Relaxed surfaces of Mo2LiLuO8 (I-4)

Miller indices refer to the conventional cell with roughly a = 5.1 Å, c = 11.1 Å. A slab's termination, or an adsorbate's site, needn't be the most stable one. Unless it was free, the lattice is the bulk crystal's, which may come from another functional.

A (114) slab (5 Li, 5 Lu, 10 Mo and 40 O atoms), relaxed in r2SCAN with the first 28 atoms held:
60
Lattice="7.1845 0 0 3.5923 9.0375 0 0 0 28.3438" pbc="T T F"
O 2.101 0.081 12.007
O 6.86 1.497 11.979
O 5.041 4.649 12.041
O 7.491 6.085 11.998
O 2.143 4.134 12.434
O 8.676 8.632 12.378
Lu 5.388 6.887 12.548
Mo 8.981 6.887 12.548
Li 3.592 0.941 13.637
Mo 7.185 0.941 13.637
O 3.916 8.231 13.736
O 6.878 3.713 13.807
O 1.449 1.793 14.22
O 3.898 3.229 14.177
O 9.285 6.263 14.186
O 6.86 7.679 14.158
O 5.736 1.278 14.614
O 5.084 5.777 14.557
Lu 1.796 4.032 14.727
Mo 5.388 4.032 14.727
Li 3.592 7.122 15.817
Mo 7.185 7.122 15.817
O 7.509 5.376 15.916
O 3.286 0.858 15.987
O 3.268 4.823 16.337
O 0.306 0.373 16.357
O 5.693 3.408 16.365
O 8.633 7.975 16.4
O 6.821 6.74 7.745
O 3.27 0.366 9.406
Mo 7.093 6.496 9.392
O 0.209 0.142 9.637
O 7.28 4.788 9.606
Li 3.583 6.666 9.721
O 3.441 4.577 9.814
O 8.676 7.391 9.889
Mo 1.789 0.7 10.334
O 5.563 7.018 10.291
Lu 5.333 0.458 10.377
O 1.68 2.423 10.405
O 4.237 2.155 11.247
Li 7.65 3.866 11.281
Mo 3.618 3.838 11.352
O 3.311 6.61 11.686
Lu 5.294 1.187 16.778
O 1.318 2.878 16.887
O 5.779 7.404 16.898
Mo 1.779 1.159 16.952
Li 7.083 4.235 17.511
O 3.907 2.5 18.041
Mo 3.752 4.275 17.987
O 5.257 5.187 18.543
O 1.936 0.483 18.576
O 5.764 0.573 18.791
O 2.462 4.703 19.004
Lu 5.589 7.308 19.05
O 7.648 7.365 19.612
O 3.588 7.368 19.79
Mo 9.208 8.267 19.94
O 9.122 8.91 21.495

A (100) slab (5 Li, 5 Lu, 10 Mo and 40 O atoms), relaxed in r2SCAN with the first 20 atoms held:
60
Lattice="5.0802 0 0 0 10.9653 0 0 0 27.9387" pbc="T T F"
O 3.794 4.502 12.225
O 1.269 9.148 12.267
O 0.795 0.981 12.716
O 3.378 1.817 12.7
O 1.745 6.464 12.683
O 4.242 7.3 12.698
O 1.271 3.665 13.131
O 3.827 9.984 13.174
Mo 0 0 13.969
Mo 2.54 2.741 13.969
Li 0 5.483 13.969
Lu 2.54 8.224 13.969
O 3.809 3.665 14.807
O 1.254 9.984 14.765
O 4.285 0.981 15.223
O 1.702 1.817 15.238
O 0.838 7.3 15.24
O 3.335 6.464 15.256
O 1.286 4.502 15.714
O 3.811 9.148 15.671
O 0.662 0.805 7.615
O 3.268 1.395 7.786
O 1.656 3.736 7.963
O 3.788 9.614 8.013
Mo 4.819 10.931 8.751
Mo 2.622 2.599 8.852
Li 0.323 4.649 8.969
Lu 2.496 8.44 9.226
O 1.051 9.913 9.549
O 3.989 3.573 9.585
O 3.218 6.518 10.134
O 0.698 7.34 10.144
O 4.215 0.924 10.183
O 1.669 1.882 10.212
O 1.294 4.515 10.648
O 3.705 9.236 10.719
Li 2.572 0.429 11.39
Lu 5.066 2.69 11.387
Mo 2.541 5.487 11.434
Mo 5.04 8.282 11.452
Li 2.509 0.429 16.549
Mo 2.539 5.487 16.505
Mo 0.04 8.282 16.486
Lu 0.014 2.69 16.552
O 1.375 9.236 17.219
O 3.786 4.515 17.291
O 3.411 1.882 17.726
O 0.865 0.924 17.755
O 1.862 6.518 17.804
O 4.382 7.34 17.795
O 1.091 3.573 18.353
O 4.029 9.913 18.39
Lu 2.584 8.44 18.713
Li 4.757 4.649 18.97
Mo 2.458 2.599 19.087
Mo 0.262 10.931 19.187
O 1.292 9.614 19.926
O 3.424 3.736 19.976
O 1.812 1.395 20.153
O 4.418 0.805 20.324

A (112) slab (4 Li, 4 Lu, 8 Mo and 32 O atoms), relaxed in r2SCAN with the first 22 atoms held:
48
Lattice="6.5547 0 0 0 7.1845 0 0 0 27.7564" pbc="T T F"
O 3.32 3.898 11.613
O 5.515 5.693 11.634
O 2.986 6.878 12.123
Li 0.649 0 12.374
Lu 3.926 1.796 12.374
Mo 0.649 3.592 12.374
Mo 3.926 5.388 12.374
O 1.647 2.143 12.641
O 5.589 3.268 13.048
O 1.291 5.041 13.183
O 5.208 0.324 13.629
O 3.882 5.084 14.127
O 1.351 0.306 14.618
O 3.547 2.101 14.639
O 1.017 3.286 15.127
Mo 5.234 0 15.379
Mo 1.957 1.796 15.379
Li 5.234 3.592 15.379
Lu 1.957 5.388 15.379
O 6.233 5.736 15.645
O 3.62 6.86 16.053
O 5.877 1.449 16.188
O 2.603 0.13 7.622
O 5.414 0.316 8.559
O 1.053 2.02 8.852
O 5.121 3.37 8.894
Mo 2.67 0.001 9.3
Mo 5.972 1.817 9.347
Lu 5.819 5.44 9.498
Li 3.1 3.388 9.614
O 3.672 5.691 9.613
O 1.073 6.619 9.9
O 3.36 1.481 10.137
O 0.597 3.949 10.641
O 5.87 1.493 11.118
O 3.192 3.872 16.668
O 1.885 1.458 17.118
O 1.614 5.825 17.65
O 5.934 3.952 17.682
Lu 6.447 1.935 18.236
Li 3.5 6.686 18.177
O 5.648 6.993 18.271
Mo 3.226 3.51 18.441
Mo 0.047 5.463 18.454
O 4.328 2.162 18.849
O 1.61 3.089 19.092
O 3.784 4.954 19.217
O 0.311 5.319 20.112

A (110) slab (3 Li, 3 Lu, 6 Mo and 24 O atoms), relaxed in r2SCAN with the first 16 atoms held:
36
Lattice="6.5547 0 0 -2.6172 6.0095 0 0 0 27.1595" pbc="T T F"
O 1.326 3.813 11.212
O -1.265 4.757 11.17
O 1.995 1.255 12.337
O -0.703 2.243 12.355
Li 0 0 12.661
Mo 1.969 3.005 12.661
O 3.583 3.679 12.985
O 1.6 5.758 12.967
O 0.971 3.271 14.11
O -0.929 5.269 14.152
Mo 3.277 0 14.457
Lu -1.309 3.005 14.457
O 5.912 0.809 14.805
O 3.321 1.753 14.762
O 3.964 4.26 15.929
O 1.266 5.248 15.947
O 6.03 0.32 7.573
O 4.186 4.056 8.882
Mo -2.51 5.799 9.04
O 1.795 0.562 9.28
Li 1.971 2.506 9.375
O -0.18 2.558 9.557
O 5.363 0.043 10.316
O 3.625 2.21 10.6
Lu 3.234 0.029 10.804
Mo 5.247 2.992 10.781
Li 1.822 3.154 15.794
Mo -2.597 5.996 16.218
O 1.634 0.683 16.641
O -0.242 2.796 16.562
O 5.565 0.188 17.659
Lu 3.366 0.311 17.844
Mo -0.73 2.952 18.276
O 4.134 2.303 18.484
O -0.396 4.699 18.667
O 0.392 2.091 19.213
